Relaxed structures: F-43m ZnTe(110) on Cmc21 K2Se3(100)

3 cells of ZnTe(110) on 1 of K2Se3(100), with [1-1-2] along [001]; the film is strained by +1.7% and −1.7% in the plane and +0.0% along its normal. The learned potential PET-MAD placed the film on the substrate, for up to three pairs of terminations. DFT then relaxed up to 6 Å on each side of the interface, with the rest of the substrate held and the rest of the film rigid, and the same atoms of each slab alone.

The strained slab of F-43m ZnTe(110) alone (27 Te and 27 Zn atoms), relaxed in r2SCAN+rVV10:
54
Lattice="7.5783 0 0 0 10.3607 0 0 0 30.72" pbc="T T F"
Te 1.055 0.172 6.581
Te 3.581 3.624 6.58
Te 6.106 7.077 6.58
Zn 3.305 1.178 7.317
Zn 5.83 4.631 7.317
Zn 0.778 8.086 7.318
Zn 7.501 0.903 8.837
Zn 2.45 4.356 8.836
Zn 4.976 7.81 8.837
Te 4.979 0.073 8.945
Te 7.505 3.528 8.944
Te 2.454 6.981 8.944
Te 1.171 0.086 11.044
Te 3.696 3.539 11.044
Te 6.224 6.993 11.045
Zn 3.687 0.916 11.086
Zn 6.213 4.37 11.087
Zn 1.161 7.824 11.087
Te 4.973 0.072 13.209
Zn 7.487 0.906 13.209
Te 7.499 3.525 13.209
Zn 2.434 4.36 13.209
Te 2.447 6.979 13.209
Zn 4.961 7.813 13.209
Te 1.184 0.072 15.36
Zn 3.698 0.906 15.361
Te 3.71 3.525 15.36
Zn 6.224 4.36 15.361
Te 6.236 6.979 15.36
Zn 1.171 7.813 15.361
Te 4.973 0.072 17.512
Zn 7.487 0.906 17.512
Te 7.499 3.525 17.512
Zn 2.434 4.36 17.512
Te 2.447 6.979 17.512
Zn 4.961 7.813 17.512
Zn 3.691 0.915 19.634
Zn 6.217 4.368 19.634
Zn 1.165 7.822 19.634
Te 1.175 0.085 19.675
Te 3.701 3.538 19.675
Te 6.227 6.992 19.675
Te 4.983 0.071 21.777
Te 7.509 3.524 21.777
Te 2.457 6.978 21.777
Zn 7.505 0.9 21.885
Zn 2.453 4.354 21.885
Zn 4.979 7.807 21.885
Zn 3.311 1.174 23.404
Zn 5.837 4.628 23.404
Zn 0.785 8.082 23.404
Te 1.059 0.169 24.14
Te 3.585 3.623 24.14
Te 6.111 7.077 24.14
